Relaxed structures from a DFT study of C on B's site next to interstitial H in BN (F-43m)

They can include metastable forms and reference structures, such as a clean host or a free molecule. Learned potentials proposed many of the starting structures, and made any amorphous part.

A periodic cell (B127CHN128, charge +1, net moment 1 μB), relaxed in r2SCAN:
257
Lattice="-7.2192 7.2192 7.2192 7.2192 -7.2192 7.2192 7.2192 7.2192 -7.2192" pbc="T T T"
B 7.219 5.416 -5.411
B 5.415 7.223 -5.409
N 4.511 4.514 -4.511
N 8.119 4.513 -4.51
N 6.318 6.32 -4.509
N 4.511 8.123 -4.511
B 7.216 3.61 -3.608
B 5.412 5.414 -3.607
B 9.021 5.411 -3.607
B 7.217 7.216 -3.603
B 5.406 9.019 -3.604
N 4.51 2.707 -2.706
N 8.119 2.707 -2.707
N 6.31 4.511 -2.702
N 9.922 4.511 -2.707
N 4.508 6.315 -2.705
N 8.117 6.313 -2.702
N 6.315 8.12 -2.706
B 10.827 1.807 -1.804
B 5.41 3.605 -1.802
B 9.02 3.609 -1.804
B 3.604 5.415 -1.809
B 7.213 5.41 -1.8
B 5.41 7.216 -1.801
B 3.606 9.025 -1.804
B 1.804 10.832 -1.804
N 0.905 0.919 -0.889
N 11.732 0.905 -0.9
N 2.704 2.71 -0.904
N 6.312 2.705 -0.9
N 9.923 2.706 -0.903
N 4.494 4.508 -0.889
N 8.116 4.509 -0.9
N 2.699 6.331 -0.916
N 6.308 6.312 -0.897
N 4.508 8.12 -0.9
N 2.707 9.928 -0.903
N 0.904 11.735 -0.9
B 1.769 5.47 -0.055
B 0.005 0.005 0.006
B 10.83 0.001 0.001
B 1.825 1.813 -0.006
B 5.416 1.799 -0.001
B 9.023 1.803 -0.001
B 3.6 3.588 -0.006
B 7.217 3.607 0.002
B 10.821 3.61 -0.001
B 5.408 5.408 0.006
B 9.019 5.408 0.007
B 3.604 7.224 0
B 7.213 7.215 0.005
B 1.803 9.03 -0.001
B 5.412 9.022 0.001
B 0.005 10.832 0.007
N 0.905 -0.898 0.907
N 11.735 -0.897 0.904
N -0.891 0.919 0.907
N 2.711 0.912 0.917
N 6.319 0.898 0.9
N 9.926 0.902 0.901
N 4.501 2.703 0.917
N 8.12 2.705 0.902
N 11.728 2.709 0.902
N 0.872 2.783 0.873
N 2.631 4.542 0.873
N 6.311 4.508 0.907
N 9.922 4.509 0.906
N 0.883 6.342 0.885
N 4.494 6.304 0.907
N 8.116 6.314 0.906
N 2.704 8.124 0.902
N 6.31 8.117 0.904
N 0.904 9.929 0.906
N 4.511 9.926 0.901
N -0.901 11.735 0.906
C 1.565 3.848 1.567
B 10.829 -1.803 1.805
B 1.808 -0.002 1.81
B 5.435 -0.022 1.806
B 9.024 0 1.802
B 3.67 1.743 1.835
B -0.008 1.813 1.827
B 7.221 1.803 1.803
B 10.824 1.805 1.805
B 5.415 3.605 1.81
B 9.021 3.609 1.806
B 3.6 5.421 1.827
B 7.217 5.413 1.808
B -0.057 5.47 1.771
B 1.798 7.234 1.799
B 5.41 7.217 1.81
B -0.002 9.03 1.805
B 3.609 9.027 1.805
B -1.806 10.832 1.806
B 1.804 10.83 1.806
H 2.288 3.125 2.29
N 0.872 4.542 2.632
N 2.709 -0.904 2.71
N 6.328 -0.914 2.704
N 9.926 -0.902 2.706
N 0.915 0.912 2.712
N 4.554 0.859 2.718
N 8.122 0.903 2.704
N -0.905 2.71 2.705
N 6.318 2.705 2.71
N 9.925 2.708 2.707
N 4.501 4.498 2.712
N 8.12 4.513 2.709
N -0.918 6.331 2.701
N 2.704 6.319 2.705
N 6.312 6.315 2.71
N 0.9 8.124 2.706
N 4.51 8.121 2.708
N -0.904 9.928 2.708
N 2.705 9.927 2.707
N 2.891 2.522 2.893
B 5.415 -1.81 3.605
B 9.023 -1.803 3.604
B 3.622 -0.026 3.623
B 7.224 -0.002 3.605
B 10.826 0 3.609
B 5.439 1.792 3.623
B 9.022 1.808 3.607
B -0.008 3.588 3.602
B 7.221 3.612 3.612
B 10.824 3.61 3.61
B -1.811 5.415 3.605
B 1.825 5.421 3.602
B 5.416 5.416 3.616
B -0.002 7.224 3.605
B 3.613 7.226 3.615
B -1.806 9.025 3.608
B 1.804 9.027 3.61
B 3.605 10.829 3.607
B 1.834 1.743 3.672
B 3.67 3.58 3.672
N 8.12 -4.51 4.51
N 6.311 -2.707 4.504
N 9.924 -2.706 4.51
N 4.515 -0.913 4.517
N 8.12 -0.898 4.504
N 6.327 0.898 4.517
N 9.925 0.907 4.508
N -2.708 2.707 4.511
N 0.915 2.703 4.503
N 8.122 2.711 4.512
N -4.513 4.514 4.513
N -0.891 4.508 4.496
N 2.711 4.498 4.503
N 6.319 4.515 4.517
N -2.706 6.315 4.51
N 0.905 6.304 4.496
N 4.512 6.318 4.514
N -4.513 8.123 4.513
N -0.902 8.12 4.51
N 2.707 8.121 4.511
N 4.506 9.927 4.508
N 2.717 0.859 4.556
N 4.554 2.697 4.556
B 7.217 -5.41 5.41
B 5.4 -3.605 5.401
B 9.017 -3.604 5.4
B 3.603 -1.81 5.416
B 7.205 -1.792 5.393
B 1.804 -0.022 5.437
B 5.413 0 5.415
B 9.019 0.014 5.401
B -0.002 1.799 5.418
B 3.622 1.792 5.441
B 7.224 1.81 5.416
B -1.804 3.605 5.411
B 1.808 3.605 5.417
B 5.435 3.609 5.437
B -3.609 5.414 5.413
B 0.005 5.408 5.41
B 3.615 5.416 5.418
B 7.222 5.419 5.419
B -5.411 7.223 5.417
B -1.802 7.216 5.412
B 1.808 7.217 5.411
B 5.417 7.222 5.418
B -3.606 9.019 5.408
B -0.001 9.022 5.413
N 6.302 -4.505 6.303
N 4.502 -2.707 6.313
N 8.103 -2.689 6.292
N 2.703 -0.914 6.329
N 6.309 -0.896 6.311
N 0.898 0.898 6.321
N 4.515 0.898 6.328
N 8.12 0.911 6.313
N -0.902 2.705 6.314
N 2.709 2.705 6.319
N 6.328 2.711 6.329
N -2.704 4.511 6.312
N 0.905 4.508 6.313
N 4.515 4.515 6.321
N -4.511 6.32 6.319
N -0.899 6.312 6.31
N 2.709 6.315 6.314
N 6.32 6.324 6.322
N -2.707 8.12 6.316
N 0.903 8.117 6.312
B 5.409 -5.41 7.219
B 7.162 -3.575 7.164
B 5.391 -1.792 7.207
B 3.603 -0.002 7.225
B 7.205 0.022 7.207
B 1.801 1.803 7.223
B 5.415 1.81 7.225
B -3.609 3.61 7.218
B 0 3.607 7.218
B 3.61 3.612 7.223
B -5.413 5.416 7.221
B -1.802 5.41 7.215
B 1.806 5.413 7.218
B 5.417 5.419 7.224
B -3.605 7.216 7.218
B 0.003 7.215 7.215
N 6.29 -2.689 8.104
N 4.502 -0.898 8.122
N 2.703 0.903 8.123
N 6.311 0.911 8.122
N 0.9 2.705 8.121
N 4.51 2.711 8.123
N -4.511 4.513 8.121
N -0.901 4.509 8.118
N 2.708 4.513 8.121
N -2.704 6.313 8.119
N 0.904 6.314 8.118
B 5.398 -3.604 9.018
B 3.602 -1.803 9.024
B 1.801 0 9.025
B 5.4 0.014 9.02
B -0.003 1.803 9.024
B 3.605 1.808 9.024
B -1.806 3.609 9.021
B 1.804 3.609 9.023
B -3.609 5.411 9.022
B 0.005 5.408 9.021
N 4.509 -2.706 9.925
N 2.704 -0.902 9.928
N 0.9 0.902 9.928
N 4.506 0.907 9.926
N -0.904 2.706 9.925
N 2.705 2.708 9.926
N -2.709 4.511 9.924
N 0.904 4.509 9.924
B 1.804 -1.803 10.831
B -0.001 0.001 10.831
B 3.607 0 10.827
B -1.806 1.807 10.828
B 1.804 1.805 10.826
B -0.002 3.61 10.823
B 3.609 3.61 10.826
N 0.903 -0.897 11.736
N -0.902 0.905 11.734

A periodic cell (B127CHN128), relaxed in r2SCAN:
257
Lattice="-7.2192 7.2192 7.2192 7.2192 -7.2192 7.2192 7.2192 7.2192 -7.2192" pbc="T T T"
B 5.364 7.292 -5.365
N 4.513 4.515 -4.514
N 6.314 6.335 -4.523
N 4.448 8.135 -4.449
B 3.609 3.611 -3.61
B 7.217 3.614 -3.615
B 5.413 5.423 -3.615
B 3.583 7.226 -3.584
N 4.512 2.708 -2.708
N 8.12 2.711 -2.712
N 2.704 4.507 -2.705
N 6.315 4.516 -2.712
N 4.506 6.316 -2.702
N 2.687 8.12 -2.688
B 7.22 1.806 -1.806
B 10.834 1.805 -1.796
B 1.8 3.604 -1.8
B 5.413 3.611 -1.807
B 9.021 3.611 -1.807
B 3.607 5.412 -1.803
B 7.217 5.417 -1.808
B 1.796 7.217 -1.796
B 5.412 7.219 -1.804
B 3.604 9.021 -1.796
B 1.813 10.811 -1.813
N 8.121 0.904 -0.903
N 11.742 0.904 -0.884
N 2.696 2.693 -0.902
N 6.315 2.708 -0.905
N 9.921 2.712 -0.903
N 0.899 4.508 -0.9
N 4.507 4.507 -0.902
N 8.117 4.514 -0.905
N 2.704 6.313 -0.899
N 6.314 6.316 -0.903
N 0.897 8.119 -0.897
N 4.511 8.119 -0.899
N 2.71 9.918 -0.899
N 0.92 11.701 -0.921
B 7.22 0.001 0.002
B 10.834 0.005 0.006
B 1.798 1.787 0.01
B 5.415 1.804 -0.001
B 9.023 1.806 0
B -0.006 3.603 0.006
B 3.604 3.604 0.001
B 7.217 3.61 -0.003
B 1.801 5.411 0.002
B 5.412 5.412 -0.001
B -0.002 7.217 0.002
B 3.608 7.216 0.001
B 1.805 9.019 0.002
B 0.006 10.819 -0.007
H -0.403 0.402 0.403
N 8.121 -0.903 0.904
N 11.742 -0.884 0.904
N 2.705 0.897 0.897
N 6.316 0.901 0.902
N 9.922 0.907 0.907
N 0.883 2.695 0.904
N 4.508 2.704 0.901
N 8.118 2.707 0.9
N -0.908 4.515 0.907
N 2.702 4.507 0.903
N 6.314 4.511 0.9
N 0.902 6.316 0.904
N 4.51 6.314 0.903
N -0.902 8.122 0.902
N 2.707 8.119 0.905
N 0.903 9.924 0.902
N -0.898 11.732 0.897
N -1.137 1.136 1.136
B 7.22 -1.807 1.807
B 10.834 -1.796 1.805
B 1.798 0.009 1.787
B 5.415 -0.002 1.805
B 9.023 0 1.807
B 3.607 1.804 1.805
B 7.218 1.801 1.801
B 10.802 1.824 1.825
B -1.825 3.635 1.825
B 1.795 3.604 1.805
B 5.412 3.607 1.802
B 9.015 3.614 1.802
B -0.001 5.414 1.807
B 3.607 5.412 1.805
B 7.217 5.413 1.8
B -1.802 7.22 1.801
B 1.806 7.218 1.807
B 5.414 7.217 1.804
B 0.001 9.023 1.805
B 3.611 9.021 1.806
B -1.806 10.83 1.805
B 1.808 10.824 1.802
B -0.01 12.639 1.788
B -0.074 1.854 1.854
N 4.512 -2.709 2.708
N 8.12 -2.712 2.711
N 2.696 -0.903 2.693
N 6.315 -0.905 2.708
N 9.921 -0.904 2.712
N 0.883 0.904 2.696
N 4.508 0.901 2.705
N 8.118 0.899 2.708
N 2.703 2.705 2.705
N 6.314 2.7 2.7
N 9.908 2.716 2.717
N -2.717 4.53 2.717
N 0.902 4.516 2.712
N 4.51 4.51 2.706
N 8.118 4.508 2.699
N -0.901 6.319 2.708
N 2.711 6.317 2.711
N 6.316 6.315 2.705
N -2.701 8.123 2.7
N 0.904 8.122 2.708
N 4.514 8.12 2.71
N -0.902 9.929 2.705
N 2.708 9.925 2.708
N 0.901 11.741 2.693
N -0.917 2.77 2.77
B 3.609 -3.61 3.612
B 7.217 -3.615 3.615
B 1.8 -1.801 3.605
B 5.413 -1.808 3.611
B 9.021 -1.808 3.612
B -0.006 0.005 3.603
B 3.604 0.001 3.605
B 7.217 -0.003 3.61
B -1.825 1.824 3.636
B 1.795 1.805 3.604
B 5.412 1.802 3.608
B 9.015 1.802 3.614
B -3.615 3.614 3.614
B -0.008 3.635 3.635
B 3.607 3.609 3.609
B 7.218 3.595 3.596
B -1.803 5.422 3.614
B 1.806 5.416 3.612
B 5.417 5.41 3.605
B -3.596 7.219 3.596
B 0.002 7.22 3.61
B 3.614 7.22 3.615
B -1.803 9.025 3.608
B 1.806 9.024 3.611
N 4.513 -4.514 4.516
N 2.704 -2.705 4.508
N 6.315 -2.712 4.516
N 0.899 -0.9 4.509
N 4.507 -0.902 4.508
N 8.117 -0.906 4.515
N -0.908 0.907 4.515
N 2.702 0.903 4.507
N 6.314 0.9 4.511
N -2.717 2.716 4.53
N 0.902 2.712 4.517
N 4.51 2.706 4.511
N 8.118 2.698 4.509
N -4.509 4.508 4.508
N -0.902 4.531 4.531
N 2.711 4.514 4.515
N 6.321 4.489 4.49
N -2.7 6.32 4.509
N 0.905 6.32 4.515
N 4.525 6.317 4.523
N -4.49 8.116 4.49
N -0.901 8.124 4.511
N 2.711 8.122 4.516
B 5.413 -3.616 5.423
B 3.607 -1.803 5.412
B 7.217 -1.808 5.417
B 1.801 0.001 5.411
B 5.412 -0.002 5.413
B -0.001 1.806 5.415
B 3.607 1.805 5.412
B 7.217 1.8 5.414
B -1.803 3.614 5.423
B 1.806 3.611 5.416
B 5.417 3.605 5.41
B -3.592 5.405 5.406
B 0.001 5.422 5.423
B 3.614 5.419 5.419
B 7.243 5.362 5.362
B -5.363 7.194 5.362
B -1.801 7.221 5.414
B 1.807 7.22 5.417
B 5.431 7.229 5.42
B -3.606 9.021 5.41
N 6.314 -4.524 6.336
N 4.506 -2.703 6.316
N 2.704 -0.899 6.314
N 6.314 -0.903 6.317
N 0.902 0.904 6.316
N 4.51 0.903 6.315
N -0.901 2.707 6.32
N 2.711 2.711 6.317
N 6.316 2.704 6.315
N -2.7 4.508 6.32
N 0.905 4.514 6.32
N 4.525 4.522 6.317
N -4.483 6.298 6.298
N -0.901 6.321 6.322
N 2.71 6.319 6.32
N 6.395 6.261 6.262
N -6.262 8.042 6.262
N -2.706 8.121 6.315
C -7.003 7.001 7.002
B 3.583 -3.584 7.226
B 1.796 -1.797 7.218
B 5.412 -1.805 7.219
B -0.002 0.001 7.218
B 3.608 0.001 7.216
B -1.802 1.801 7.22
B 1.806 1.806 7.218
B 5.414 1.804 7.218
B -3.596 3.595 7.22
B 0.002 3.61 7.22
B 3.614 3.614 7.221
B -5.363 5.362 7.194
B -1.801 5.413 7.221
B 1.807 5.417 7.221
B 5.431 5.42 7.229
B -3.601 7.212 7.212
B 5.364 -5.365 7.292
N -6.262 6.261 8.043
N 4.448 -4.449 8.136
N 2.687 -2.688 8.12
N 0.897 -0.898 8.119
N 4.511 -0.9 8.119
N -0.902 0.901 8.122
N 2.707 0.904 8.119
N -2.701 2.7 8.124
N 0.904 2.708 8.122
N 4.514 2.71 8.12
N -4.49 4.489 8.117
N -0.901 4.511 8.124
N 2.711 4.516 8.123
N -2.706 6.315 8.122
B 3.604 -1.797 9.022
B 1.805 0.002 9.019
B 0.001 1.804 9.023
B 3.611 1.806 9.021
B -1.803 3.607 9.026
B 1.806 3.611 9.024
B -3.606 5.41 9.021
N 2.71 -0.9 9.918
N 0.903 0.902 9.924
N -0.902 2.704 9.929
N 2.708 2.708 9.926
B 1.813 -1.814 10.811
B 0.006 -0.008 10.82
B -1.806 1.804 10.83
B 1.808 1.801 10.825
N 0.92 -0.921 11.702
N -0.898 0.897 11.732
N 0.901 2.693 11.742
B -0.01 1.787 12.64

A periodic cell (B127CHN128, charge -2), relaxed in r2SCAN:
257
Lattice="-7.2192 7.2192 7.2192 7.2192 -7.2192 7.2192 7.2192 7.2192 -7.2192" pbc="T T T"
B 5.412 7.221 -5.412
N 6.315 6.308 -4.517
N 4.526 8.121 -4.516
B 5.414 5.411 -3.606
B 9.009 5.401 -3.616
B 3.614 7.23 -3.595
B 7.213 7.212 -3.612
N 4.51 2.707 -2.706
N 11.729 2.707 -2.707
N 2.707 4.514 -2.702
N 6.317 4.505 -2.707
N 9.914 4.502 -2.71
N 4.524 6.309 -2.704
N 8.113 6.308 -2.71
N 2.74 8.121 -2.7
B 7.218 1.808 -1.801
B 10.824 1.806 -1.802
B 1.804 3.614 -1.803
B 5.419 3.601 -1.798
B 9.018 3.605 -1.801
B 3.629 5.401 -1.791
B 7.217 5.405 -1.799
B 1.832 7.225 -1.757
B 5.419 7.212 -1.797
B 3.619 9.022 -1.803
N 4.508 0.902 -0.903
N 8.116 0.909 -0.897
N 11.728 0.903 -0.902
N 2.705 2.705 -0.903
N 6.317 2.701 -0.899
N 9.926 2.709 -0.902
N 0.906 4.516 -0.903
N 4.527 4.494 -0.896
N 8.12 4.507 -0.9
N 2.757 6.276 -0.892
N 6.322 6.308 -0.898
N 4.53 8.112 -0.893
N 2.74 9.919 -0.901
N 1.072 7.972 -0.753
B 7.212 0.008 0.009
B 10.817 0.01 0.007
B 1.794 1.799 -0.011
B 5.411 1.802 0.007
B 9.018 1.816 0.017
B 3.617 3.601 0.007
B 7.223 3.604 0.02
B 1.822 5.409 0.009
B 5.432 5.397 0.019
B 0.056 7.222 -0.003
B 3.632 7.204 0.016
B 1.832 8.977 -0.006
B 5.419 9.017 0.008
B 3.614 10.814 -0.01
B 1.797 12.612 -0.02
N 8.113 -0.891 0.915
N 11.721 -0.897 0.91
N 2.685 0.896 0.887
N 6.307 0.9 0.908
N 9.926 0.909 0.906
N 13.536 0.9 0.897
N 0.897 2.706 0.895
N 4.508 2.698 0.908
N 8.119 2.711 0.915
N -0.895 4.516 0.895
N 2.714 4.5 0.911
N 6.328 4.498 0.917
N 0.913 6.283 0.936
N 4.531 6.301 0.919
N 2.757 8.112 0.944
N 0.895 9.911 0.882
N 2.703 11.72 0.893
N 0.894 13.523 0.891
B 7.211 -1.792 1.817
B 10.817 -1.795 1.817
B 1.789 -0.012 1.792
B 5.395 -0.003 1.798
B 9.016 0.021 1.827
B -0.005 1.804 1.798
B 3.578 1.797 1.784
B 7.213 1.815 1.837
B 10.856 1.823 1.786
B 1.798 3.606 1.802
B 5.436 3.597 1.838
B 9.033 3.656 1.817
B 0.01 5.41 1.809
B 3.622 5.403 1.816
B 7.275 5.397 1.822
B 1.822 7.21 1.811
B 5.432 7.2 1.823
B -0.001 9.022 1.787
B 3.629 9.011 1.818
B 1.797 10.814 1.786
B -0.008 12.621 1.793
N 10.009 2.719 2.645
N 8.224 4.617 2.603
N 8.113 -2.697 2.719
N 11.724 -2.705 2.711
N 2.684 -0.919 2.698
N 6.302 -0.889 2.719
N 9.922 -0.893 2.719
N 0.893 0.896 2.7
N 4.437 0.877 2.672
N 8.117 0.923 2.731
N 6.27 2.646 2.736
N -0.898 2.708 2.702
N 2.683 2.703 2.698
N -2.68 4.528 2.691
N 0.899 4.506 2.714
N 4.51 4.5 2.72
N -0.895 6.324 2.704
N 2.714 6.309 2.72
N 6.328 6.303 2.721
N -2.7 8.135 2.704
N 0.906 8.122 2.704
N 4.527 8.115 2.725
N -0.905 9.928 2.703
N 2.707 9.921 2.705
N 0.894 11.72 2.698
B 7.215 -3.605 3.615
B 10.822 -3.607 3.615
B 5.403 -1.805 3.611
B 9.016 -1.786 3.625
B 3.572 -0.019 3.598
B 7.207 0.034 3.639
B -1.803 1.807 3.609
B 1.789 1.801 3.604
B 5.292 1.767 3.558
B 9.082 1.877 3.597
B -3.584 3.629 3.59
B -0.002 3.61 3.609
B 3.576 3.611 3.608
B -1.795 5.427 3.602
B 1.798 5.417 3.613
B 5.436 5.381 3.622
B 9.033 5.403 3.563
B -3.598 7.229 3.599
B 0.001 7.227 3.604
B 3.617 7.212 3.618
B 7.223 7.199 3.615
B -1.804 9.029 3.605
B 1.804 9.022 3.606
B 5.419 9.017 3.618
B -0.004 10.823 3.606
B 3.602 10.823 3.607
B 7.001 3.161 4.058
N 8.425 2.918 4.302
N 8.119 -4.511 4.515
N 6.314 -2.703 4.51
N 4.476 -0.923 4.508
N 8.114 -0.882 4.528
N -0.899 0.898 4.512
N 2.68 0.893 4.506
N 6.123 0.878 4.487
N -2.687 2.711 4.509
N 0.894 2.707 4.512
N 4.423 2.713 4.507
N -0.898 4.517 4.511
N 2.683 4.522 4.516
N -4.43 4.574 4.5
N -2.681 6.341 4.509
N 0.897 6.325 4.513
N 4.508 6.311 4.521
N 8.119 6.305 4.508
N -0.898 8.131 4.511
N 2.705 8.122 4.514
N 6.317 8.118 4.518
N 0.9 9.924 4.511
N 6.27 4.484 4.573
C 6.677 2.065 5.154
B 9.082 3.622 5.342
B 5.415 -3.605 5.409
B 3.595 -1.814 5.409
B 7.218 -1.787 5.417
B 1.792 -0.005 5.412
B 5.359 -0.023 5.425
B -0.003 1.805 5.415
B 3.568 1.805 5.415
B -1.803 3.611 5.413
B 1.789 3.616 5.419
B -3.582 5.434 5.396
B -0.005 5.421 5.416
B 3.578 5.435 5.423
B 7.213 5.383 5.405
B -1.799 7.229 5.411
B 1.794 7.231 5.42
B 5.411 7.213 5.417
B -3.614 9.021 5.413
H 7.577 1.711 5.509
B 5.292 3.662 5.452
N 6.321 -4.511 6.308
N 4.519 -2.704 6.303
N 2.698 -0.903 6.307
N 6.316 -0.895 6.312
N 0.896 0.909 6.311
N 4.467 0.893 6.326
N -0.899 2.708 6.322
N 2.68 2.713 6.326
N 6.123 2.732 6.342
N -2.693 4.516 6.318
N 0.893 4.519 6.324
N 4.437 4.548 6.343
N 8.117 4.489 6.296
N -4.512 6.313 6.31
N -0.902 6.323 6.32
N 2.685 6.333 6.323
N 6.307 6.312 6.32
B 5.421 -5.411 7.21
B 3.621 -3.598 7.209
B 7.22 -3.604 7.212
B 1.809 -1.8 7.218
B 5.423 -1.794 7.211
B 0.007 0.001 7.219
B 3.592 -0.001 7.22
B 1.792 1.808 7.224
B 5.359 1.794 7.242
B -0.006 3.612 7.227
B 3.572 3.621 7.239
B 7.207 3.581 7.186
B -1.807 5.412 7.217
B 1.789 5.427 7.231
B 5.395 5.421 7.222
B -3.621 7.212 7.209
B 7.212 7.21 7.211
N 4.538 -4.508 8.097
N 2.741 -2.694 8.087
N 0.909 -0.873 8.093
N 4.52 -0.892 8.111
N -0.897 0.898 8.13
N 2.698 0.912 8.122
N 6.316 0.907 8.115
N -2.695 2.704 8.13
N 0.894 2.711 8.131
N 4.476 2.711 8.142
N -0.904 4.518 8.13
N 2.684 4.521 8.139
N 6.302 4.501 8.108
N -2.717 6.31 8.116
B 5.424 -3.601 9.012
B 3.621 -1.791 9.011
B 1.809 0.002 9.019
B 5.423 0.008 9.013
B -0.002 1.799 9.033
B 3.595 1.81 9.034
B -1.806 3.606 9.027
B 1.79 3.617 9.038
B 5.403 3.608 9.024
B -3.621 5.402 9.014
N 2.741 -0.867 9.914
N 0.901 0.9 9.932
N -0.902 2.707 9.934
N 2.695 2.711 9.936
N -2.714 4.509 9.925
B 1.799 1.801 10.833
N 2.706 0.902 11.73
B 1.799 -0.017 12.622
B -0.002 1.801 12.631
N 0.896 0.897 13.529
